Relaxed structures from a DFT study of Al(CH3)3F adsorbed on Mo(110)

They can include metastable forms and reference structures, such as a clean host or a free molecule. Learned potentials proposed many of the starting structures, and made any amorphous part.

A slab (AlC3FH9Mo64), relaxed in rev-vdW-DF2 with the first 32 atoms held:
78
Lattice="10.9074 0 0 -3.6358 10.2836 0 0 0 25" pbc="T T F"
Mo 0 0 6
Mo 2.727 0 6
Mo 5.454 0 6
Mo 8.181 0 6
Mo -0.909 2.571 6
Mo 1.818 2.571 6
Mo 4.545 2.571 6
Mo 7.272 2.571 6
Mo -1.818 5.142 6
Mo 0.909 5.142 6
Mo 3.636 5.142 6
Mo 6.363 5.142 6
Mo -2.727 7.713 6
Mo 0 7.713 6
Mo 2.727 7.713 6
Mo 5.454 7.713 6
Mo 0.909 1.285 8.226
Mo 3.636 1.285 8.226
Mo 6.363 1.285 8.226
Mo 9.089 1.285 8.226
Mo 0 3.856 8.226
Mo 2.727 3.856 8.226
Mo 5.454 3.856 8.226
Mo 8.181 3.856 8.226
Mo -0.909 6.427 8.226
Mo 1.818 6.427 8.226
Mo 4.545 6.427 8.226
Mo 7.272 6.427 8.226
Mo -1.818 8.998 8.226
Mo 0.909 8.998 8.226
Mo 3.636 8.998 8.226
Mo 6.363 8.998 8.226
Mo 2.745 7.72 10.433
Mo 5.458 7.71 10.449
Mo 4.547 10.28 10.444
Mo -0.003 0.006 10.459
Mo 1.809 2.574 10.469
Mo 4.535 2.571 10.455
Mo 7.267 2.567 10.455
Mo 9.981 2.575 10.468
Mo 0.905 5.138 10.463
Mo 3.644 5.141 10.462
Mo 6.383 5.135 10.475
Mo -1.807 5.152 10.486
Mo -2.723 7.717 10.464
Mo 0.012 7.709 10.474
Mo -0.909 10.279 10.463
Mo 1.818 10.277 10.468
Mo 6.374 1.218 12.541
Mo 0.919 1.303 12.608
Mo 3.619 1.28 12.612
Mo 9.114 1.267 12.605
Mo 2.794 3.8 12.6
Mo 5.428 3.872 12.648
Mo 1.827 6.388 12.608
Mo 4.508 6.428 12.584
Mo 7.242 6.493 12.626
Mo -1.798 9.007 12.606
Mo 0.885 8.993 12.596
Mo 3.637 8.97 12.603
Mo 6.347 9.05 12.579
Mo 8.124 3.786 12.701
Mo 0.017 3.868 12.665
Mo -0.914 6.444 12.663
C 0.471 5.615 14.339
H 5.719 3.23 14.54
H 1.504 5.988 14.648
C 6.833 3.515 14.672
H 0.423 4.581 14.779
Al 8.311 5.277 14.889
F 7.022 6.495 14.893
H -0.206 6.232 14.975
H 7.232 2.567 15.071
H 6.685 4.163 15.568
C 9.051 5.066 16.696
H -1.158 4.219 16.766
H -1.33 5.969 17.038
H 8.231 4.883 17.409

A slab (AlC3FH9Mo64), relaxed in rev-vdW-DF2 with the first 32 atoms held:
78
Lattice="10.9074 0 0 -3.6358 10.2836 0 0 0 25" pbc="T T F"
Mo 0 0 6
Mo 2.727 0 6
Mo 5.454 0 6
Mo 8.181 0 6
Mo -0.909 2.571 6
Mo 1.818 2.571 6
Mo 4.545 2.571 6
Mo 7.272 2.571 6
Mo -1.818 5.142 6
Mo 0.909 5.142 6
Mo 3.636 5.142 6
Mo 6.363 5.142 6
Mo -2.727 7.713 6
Mo 0 7.713 6
Mo 2.727 7.713 6
Mo 5.454 7.713 6
Mo 0.909 1.285 8.226
Mo 3.636 1.285 8.226
Mo 6.363 1.285 8.226
Mo 9.089 1.285 8.226
Mo 0 3.856 8.226
Mo 2.727 3.856 8.226
Mo 5.454 3.856 8.226
Mo 8.181 3.856 8.226
Mo -0.909 6.427 8.226
Mo 1.818 6.427 8.226
Mo 4.545 6.427 8.226
Mo 7.272 6.427 8.226
Mo -1.818 8.998 8.226
Mo 0.909 8.998 8.226
Mo 3.636 8.998 8.226
Mo 6.363 8.998 8.226
Mo 2.731 0 10.457
Mo -0.909 2.569 10.456
Mo 1.818 2.576 10.455
Mo 4.545 2.569 10.468
Mo 7.276 2.572 10.461
Mo 3.635 5.139 10.457
Mo 6.358 5.139 10.454
Mo 0.888 5.157 10.47
Mo 9.073 5.156 10.469
Mo -2.708 7.694 10.48
Mo -0.018 7.728 10.466
Mo 2.729 7.715 10.458
Mo 5.467 7.702 10.47
Mo -3.619 10.272 10.477
Mo 1.822 10.279 10.459
Mo 4.547 10.282 10.456
Mo 0.89 1.318 12.576
Mo 3.649 1.304 12.581
Mo 6.383 1.272 12.604
Mo 9.073 1.284 12.608
Mo 0.009 3.828 12.567
Mo 5.434 3.842 12.593
Mo 8.157 3.837 12.575
Mo 2.727 3.857 12.6
Mo 1.852 6.431 12.565
Mo 4.523 6.417 12.582
Mo 0.927 9.034 12.588
Mo 3.635 8.999 12.607
Mo 6.329 9.021 12.553
Mo 7.275 6.396 12.677
Mo -0.944 6.472 12.741
Mo -1.757 8.97 12.737
H 0.139 5.684 14.33
H 1.782 0.018 14.386
F 7.162 6.678 14.821
C -0.591 6.147 15.084
C -2.087 9.451 15.107
Al -2.203 7.408 15.361
H -0.961 5.273 15.644
H -3.053 9.724 15.563
H 0.103 6.712 15.732
H -1.292 9.619 15.856
C -2.376 7.313 17.326
H 8.361 6.276 17.656
H 7.673 7.911 17.673
H -1.483 7.684 17.854

A slab (AlC3FH9Mo64), relaxed in rev-vdW-DF2 with the first 32 atoms held:
78
Lattice="10.9074 0 0 -3.6358 10.2836 0 0 0 25" pbc="T T F"
Mo 0 0 6
Mo 2.727 0 6
Mo 5.454 0 6
Mo 8.181 0 6
Mo -0.909 2.571 6
Mo 1.818 2.571 6
Mo 4.545 2.571 6
Mo 7.272 2.571 6
Mo -1.818 5.142 6
Mo 0.909 5.142 6
Mo 3.636 5.142 6
Mo 6.363 5.142 6
Mo -2.727 7.713 6
Mo 0 7.713 6
Mo 2.727 7.713 6
Mo 5.454 7.713 6
Mo 0.909 1.285 8.226
Mo 3.636 1.285 8.226
Mo 6.363 1.285 8.226
Mo 9.089 1.285 8.226
Mo 0 3.856 8.226
Mo 2.727 3.856 8.226
Mo 5.454 3.856 8.226
Mo 8.181 3.856 8.226
Mo -0.909 6.427 8.226
Mo 1.818 6.427 8.226
Mo 4.545 6.427 8.226
Mo 7.272 6.427 8.226
Mo -1.818 8.998 8.226
Mo 0.909 8.998 8.226
Mo 3.636 8.998 8.226
Mo 6.363 8.998 8.226
Mo 1.815 2.556 10.447
Mo 7.295 2.588 10.435
Mo -0.906 2.581 10.46
Mo 4.528 2.575 10.464
Mo -1.81 5.143 10.463
Mo 0.918 5.135 10.466
Mo 3.635 5.146 10.464
Mo 6.36 5.154 10.463
Mo -0.01 7.712 10.454
Mo 2.723 7.715 10.48
Mo 5.447 7.732 10.467
Mo 8.171 7.711 10.451
Mo -0.908 10.273 10.46
Mo 1.829 10.271 10.451
Mo 4.553 10.282 10.475
Mo 7.268 10.282 10.477
Mo 0.946 1.312 12.591
Mo 6.347 1.341 12.573
Mo 3.643 1.351 12.613
Mo -0.02 3.843 12.605
Mo 5.497 3.827 12.606
Mo 8.174 3.818 12.605
Mo 2.748 3.891 12.641
Mo -0.907 6.374 12.558
Mo 1.794 6.429 12.625
Mo 4.552 6.38 12.636
Mo 7.241 6.421 12.6
Mo 6.403 8.97 12.628
Mo 9.057 1.255 12.661
Mo 0.855 8.943 12.681
Mo -1.831 9.038 12.653
Mo 3.61 9.048 12.713
C 3.017 5.586 14.353
C 5.305 9.821 14.387
Al 5.47 0.103 14.644
H -1.576 8.66 14.629
C -0.46 8.953 14.635
H 4 5.986 14.74
H 8.955 0.576 14.815
H 2.973 4.533 14.757
H 4.356 9.364 14.798
H 2.24 6.146 14.93
H 6.13 9.275 14.91
H -0.045 8.091 15.184
H -0.479 9.811 15.329
F 5.496 0.05 16.315

A slab (AlC3FH9Mo64), relaxed in rev-vdW-DF2 with the first 32 atoms held:
78
Lattice="10.9074 0 0 -3.6358 10.2836 0 0 0 25" pbc="T T F"
Mo 0 0 6
Mo 2.727 0 6
Mo 5.454 0 6
Mo 8.181 0 6
Mo -0.909 2.571 6
Mo 1.818 2.571 6
Mo 4.545 2.571 6
Mo 7.272 2.571 6
Mo -1.818 5.142 6
Mo 0.909 5.142 6
Mo 3.636 5.142 6
Mo 6.363 5.142 6
Mo -2.727 7.713 6
Mo 0 7.713 6
Mo 2.727 7.713 6
Mo 5.454 7.713 6
Mo 0.909 1.285 8.226
Mo 3.636 1.285 8.226
Mo 6.363 1.285 8.226
Mo 9.089 1.285 8.226
Mo 0 3.856 8.226
Mo 2.727 3.856 8.226
Mo 5.454 3.856 8.226
Mo 8.181 3.856 8.226
Mo -0.909 6.427 8.226
Mo 1.818 6.427 8.226
Mo 4.545 6.427 8.226
Mo 7.272 6.427 8.226
Mo -1.818 8.998 8.226
Mo 0.909 8.998 8.226
Mo 3.636 8.998 8.226
Mo 6.363 8.998 8.226
Mo 2.709 0.012 10.467
Mo 5.454 0.001 10.456
Mo -0.892 2.558 10.475
Mo 1.821 2.572 10.458
Mo 4.548 2.566 10.46
Mo 7.275 2.569 10.457
Mo 0.908 5.147 10.458
Mo 3.636 5.141 10.469
Mo 6.368 5.14 10.46
Mo 9.089 5.141 10.456
Mo -0.017 7.724 10.465
Mo 2.721 7.712 10.458
Mo 5.454 7.71 10.458
Mo 8.163 7.726 10.467
Mo -3.619 10.272 10.467
Mo 4.563 10.272 10.475
Mo 3.655 1.315 12.584
Mo 6.361 1.296 12.604
Mo 9.07 1.299 12.559
Mo 5.471 3.844 12.606
Mo -0.013 3.89 12.574
Mo 2.741 3.875 12.582
Mo 8.17 3.856 12.604
Mo -0.902 6.402 12.576
Mo 1.809 6.434 12.6
Mo 4.532 6.407 12.582
Mo 7.25 6.399 12.584
Mo 0.935 9 12.576
Mo 3.599 8.999 12.574
Mo 0.948 1.275 12.733
Mo -1.843 9.016 12.66
Mo 6.386 8.964 12.734
H 0.813 2.489 14.43
H 5.195 8.691 14.428
F -1.687 8.907 14.806
C 0.766 1.617 15.161
C 6.002 9.019 15.16
Al -3.059 9.874 15.421
H -0.143 1.859 15.742
H 5.473 9.794 15.745
H 1.643 1.82 15.799
H 6.102 8.122 15.793
C -2.837 9.717 17.376
H -2.89 8.664 17.697
H -1.855 10.104 17.694
H -3.606 10.27 17.938

A slab (AlC3FH9Mo64), relaxed in rev-vdW-DF2 with the first 32 atoms held:
78
Lattice="10.9074 0 0 -3.6358 10.2836 0 0 0 25" pbc="T T F"
Mo 0 0 6
Mo 2.727 0 6
Mo 5.454 0 6
Mo 8.181 0 6
Mo -0.909 2.571 6
Mo 1.818 2.571 6
Mo 4.545 2.571 6
Mo 7.272 2.571 6
Mo -1.818 5.142 6
Mo 0.909 5.142 6
Mo 3.636 5.142 6
Mo 6.363 5.142 6
Mo -2.727 7.713 6
Mo 0 7.713 6
Mo 2.727 7.713 6
Mo 5.454 7.713 6
Mo 0.909 1.285 8.226
Mo 3.636 1.285 8.226
Mo 6.363 1.285 8.226
Mo 9.089 1.285 8.226
Mo 0 3.856 8.226
Mo 2.727 3.856 8.226
Mo 5.454 3.856 8.226
Mo 8.181 3.856 8.226
Mo -0.909 6.427 8.226
Mo 1.818 6.427 8.226
Mo 4.545 6.427 8.226
Mo 7.272 6.427 8.226
Mo -1.818 8.998 8.226
Mo 0.909 8.998 8.226
Mo 3.636 8.998 8.226
Mo 6.363 8.998 8.226
Mo 0.899 5.13 10.429
Mo 8.163 7.706 10.445
Mo 5.447 0.004 10.496
Mo 1.825 2.565 10.471
Mo 4.543 2.574 10.459
Mo 7.263 2.577 10.472
Mo 9.993 2.562 10.453
Mo 3.644 5.133 10.453
Mo 9.087 5.145 10.467
Mo 6.36 5.16 10.452
Mo -0.007 7.72 10.481
Mo 2.735 7.72 10.454
Mo 5.446 7.723 10.462
Mo -3.63 10.278 10.463
Mo -0.908 10.281 10.471
Mo 4.545 10.282 10.454
Mo 0.858 1.346 12.597
Mo 6.411 1.28 12.606
Mo 9.096 1.31 12.599
Mo 5.399 3.842 12.632
Mo 0.002 3.876 12.609
Mo 2.68 3.871 12.599
Mo 8.199 3.859 12.579
Mo -0.915 6.422 12.593
Mo 1.804 6.429 12.607
Mo 4.526 6.381 12.606
Mo 7.247 6.429 12.607
Mo 0.942 8.941 12.644
Mo -1.829 9.047 12.627
Mo 6.404 9.005 12.585
Mo 3.616 1.292 12.714
Mo 3.647 9.031 12.689
C 5.295 2.238 14.367
C -0.396 9.733 14.359
H 5.468 3.301 14.722
H -1.339 9.214 14.716
H 3.189 0.432 14.877
H 6.107 1.649 14.867
H 4.351 1.959 14.881
Al 2.933 7.31 14.872
F 3.586 8.971 14.947
H 0.429 9.163 14.865
H 2.155 5.698 16.719
C 2.646 6.681 16.708
H 3.612 6.593 17.233
H 2.022 7.389 17.276

A slab (AlC3FH9Mo64), relaxed in rev-vdW-DF2 with the first 32 atoms held:
78
Lattice="10.9074 0 0 -3.6358 10.2836 0 0 0 25" pbc="T T F"
Mo 0 0 6
Mo 2.727 0 6
Mo 5.454 0 6
Mo 8.181 0 6
Mo -0.909 2.571 6
Mo 1.818 2.571 6
Mo 4.545 2.571 6
Mo 7.272 2.571 6
Mo -1.818 5.142 6
Mo 0.909 5.142 6
Mo 3.636 5.142 6
Mo 6.363 5.142 6
Mo -2.727 7.713 6
Mo 0 7.713 6
Mo 2.727 7.713 6
Mo 5.454 7.713 6
Mo 0.909 1.285 8.226
Mo 3.636 1.285 8.226
Mo 6.363 1.285 8.226
Mo 9.089 1.285 8.226
Mo 0 3.856 8.226
Mo 2.727 3.856 8.226
Mo 5.454 3.856 8.226
Mo 8.181 3.856 8.226
Mo -0.909 6.427 8.226
Mo 1.818 6.427 8.226
Mo 4.545 6.427 8.226
Mo 7.272 6.427 8.226
Mo -1.818 8.998 8.226
Mo 0.909 8.998 8.226
Mo 3.636 8.998 8.226
Mo 6.363 8.998 8.226
Mo 7.262 2.576 10.443
Mo 3.652 5.144 10.448
Mo -1.801 5.16 10.422
Mo -0.001 7.705 10.436
Mo 7.257 10.279 10.446
Mo 2.726 0.001 10.488
Mo 8.181 0.01 10.469
Mo -0.903 2.563 10.462
Mo 1.823 2.566 10.464
Mo 4.549 2.57 10.501
Mo 0.917 5.144 10.46
Mo 6.364 5.145 10.467
Mo 2.722 7.709 10.464
Mo 5.457 7.71 10.458
Mo 8.177 7.712 10.47
Mo 1.804 10.28 10.454
Mo 6.353 1.215 12.637
Mo 0.914 1.308 12.64
Mo 9.084 1.292 12.634
Mo 2.688 3.831 12.623
Mo -0.077 3.896 12.589
Mo 8.199 3.879 12.556
Mo -0.907 6.425 12.593
Mo 1.81 6.435 12.596
Mo 4.544 6.421 12.606
Mo 7.264 6.429 12.616
Mo 3.718 8.934 12.579
Mo -1.824 8.987 12.59
Mo 0.925 9.02 12.628
Mo 6.369 9.008 12.613
Mo 3.621 1.274 12.703
Mo 5.415 3.891 12.696
C 4.942 0.312 14.363
C 2.293 2.248 14.381
H 6.038 0.622 14.579
H 2.267 3.36 14.64
H 1.325 9.484 14.631
H 1.24 1.91 14.659
Al 7.191 2.986 14.82
F 5.508 3.602 14.942
H 4.421 0.749 15.228
H 2.907 1.837 15.196
H 8.758 1.987 16.6
C 7.787 2.501 16.626
H 7.058 1.835 17.116
H 7.889 3.402 17.251

A slab (AlC3FH9Mo64), relaxed in rev-vdW-DF2 with the first 32 atoms held:
78
Lattice="10.9074 0 0 -3.6358 10.2836 0 0 0 25" pbc="T T F"
Mo 0 0 6
Mo 2.727 0 6
Mo 5.454 0 6
Mo 8.181 0 6
Mo -0.909 2.571 6
Mo 1.818 2.571 6
Mo 4.545 2.571 6
Mo 7.272 2.571 6
Mo -1.818 5.142 6
Mo 0.909 5.142 6
Mo 3.636 5.142 6
Mo 6.363 5.142 6
Mo -2.727 7.713 6
Mo 0 7.713 6
Mo 2.727 7.713 6
Mo 5.454 7.713 6
Mo 0.909 1.285 8.226
Mo 3.636 1.285 8.226
Mo 6.363 1.285 8.226
Mo 9.089 1.285 8.226
Mo 0 3.856 8.226
Mo 2.727 3.856 8.226
Mo 5.454 3.856 8.226
Mo 8.181 3.856 8.226
Mo -0.909 6.427 8.226
Mo 1.818 6.427 8.226
Mo 4.545 6.427 8.226
Mo 7.272 6.427 8.226
Mo -1.818 8.998 8.226
Mo 0.909 8.998 8.226
Mo 3.636 8.998 8.226
Mo 6.363 8.998 8.226
Mo -0.003 0.007 10.445
Mo 7.256 2.561 10.447
Mo 4.549 10.277 10.443
Mo 2.732 0.001 10.474
Mo 5.47 -0.001 10.456
Mo 1.808 2.578 10.461
Mo 4.53 2.572 10.466
Mo 9.989 2.581 10.463
Mo -1.816 5.149 10.457
Mo 0.903 5.137 10.463
Mo 3.644 5.134 10.457
Mo 6.376 5.136 10.48
Mo -2.716 7.709 10.486
Mo 0.011 7.727 10.455
Mo 2.732 7.715 10.46
Mo 5.47 7.703 10.457
Mo 6.362 1.222 12.545
Mo 9.116 1.245 12.591
Mo 0.902 1.301 12.6
Mo 3.62 1.304 12.59
Mo 8.129 3.777 12.639
Mo -0.024 3.88 12.648
Mo 2.724 3.86 12.618
Mo -0.819 6.448 12.633
Mo 1.895 6.369 12.594
Mo 4.552 6.427 12.604
Mo 0.904 8.961 12.632
Mo 3.622 8.969 12.606
Mo 6.356 9.028 12.596
Mo -1.843 9.052 12.618
Mo 5.436 3.884 12.658
Mo 7.239 6.502 12.678
C -0.603 8.211 14.316
H 5.765 3.41 14.581
C 6.914 3.556 14.63
H -0.598 7.117 14.649
H 0.367 8.608 14.737
Al 8.85 5.05 14.808
F 7.661 6.402 14.88
H -1.4 8.68 14.939
H 7.213 2.582 15.055
H 6.908 4.272 15.48
C -1.362 4.694 16.606
H -1.097 3.631 16.715
H -0.447 5.276 16.797
H 8.813 4.951 17.387
